Trigonal YSnSbO6 from first principles

YSnSbO6 was derived from LaSnSbO6 (P312; itself a constructed crystal) by rearranging the Sn and Sb atoms into a pattern of space group P-31m, then replacing La by Y.

How was it computed?
The geometry is from r2SCAN (VASP, 520 eV cutoff) under symmetry constraints. Single-point runs followed with the hybrid HSE06 (VASP).

Computing times, on virtual CPUs of a shared AMD EPYC server
Method | k-points | One run
r2SCAN (VASP) | 5×5×2 | 3.1 min on 4 CPUs
mBJ (VASP) | 5×5×2 | 9.2 min on 1 CPU
B1WC (VASP) | 3×3×1 | 6.2 min on 8 CPUs
HSE06 (VASP) | 3×3×1 | 7.6 min on 8 CPUs
One run is the wall time to compute the 18-atom cell from scratch, at fixed geometry with those k-points, plus any analysis of its bands, orbitals and charges, which differs between methods.

Spin-orbit coupling is left out of the properties listed below, though the crystal holds Sb.

What does the calculation predict?
Property | r2SCAN | HSE06
Band gap (eV) | 2.57 | 3.60
Formation energy (eV/atom) | −2.371 | n/a
Volume per atom (Å³) | 13.26 | n/a
Harmonic-mean electron mass (m_e) | 0.493 | n/a

In r2SCAN the gap is indirect; the valence edge is mainly O p; the conduction edge is mainly Sb s, O p and O s. mBJ in the program VASP disagrees on the harmonic-mean electron mass, giving 0.707 m_e. mTASK in the program VASP has no result, as it failed a test of convergence.

What is known of its stability?
At 0 K, the machine-learned potential SevenNet-0 finds no imaginary vibration in a supercell of 72 atoms.

Where are the atoms?
The crystal is trigonal (P-31m). Its primitive cell in POSCAR format:
YSnSbO6
1.0
5.2987 0 0
-2.6493 4.5888 0
0 0 9.8195
O Sn Sb Y
12 2 2 2
Direct
0.357 0.0102 0.1339
0.3683 0.0102 0.6411
0.0051 0.362 0.1339
0.0051 0.3734 0.6411
0.6532 0.6584 0.1339
0.6419 0.647 0.6411
0.0051 0.6584 0.3661
0.0051 0.647 0.8589
0.6532 0.0102 0.3661
0.6419 0.0102 0.8589
0.357 0.362 0.3661
0.3683 0.3734 0.8589
0.3384 0.6769 0.25
0.6718 0.3435 0.25
0.3384 0.6769 0.75
0.6718 0.3435 0.75
0.0051 0.0102 0.0184
0.0051 0.0102 0.4816